Relaxed crystal structures

ZrMoN (P4/nmm), relaxed in r2SCAN:
{"group": "P4/nmm", "origin": 2, "cell": {"a": 3.218, "c": 15.524}, "sites": [["Zr", "2c", 0.25, 0.25, 0.228], ["Zr", "2c", 0.25, 0.25, 0.9221], ["Mo", "2c", 0.25, 0.25, 0.4465], ["Mo", "2c", 0.25, 0.25, 0.6459], ["N", "2c", 0.25, 0.25, 0.073], ["N", "2c", 0.25, 0.25, 0.7835]]}
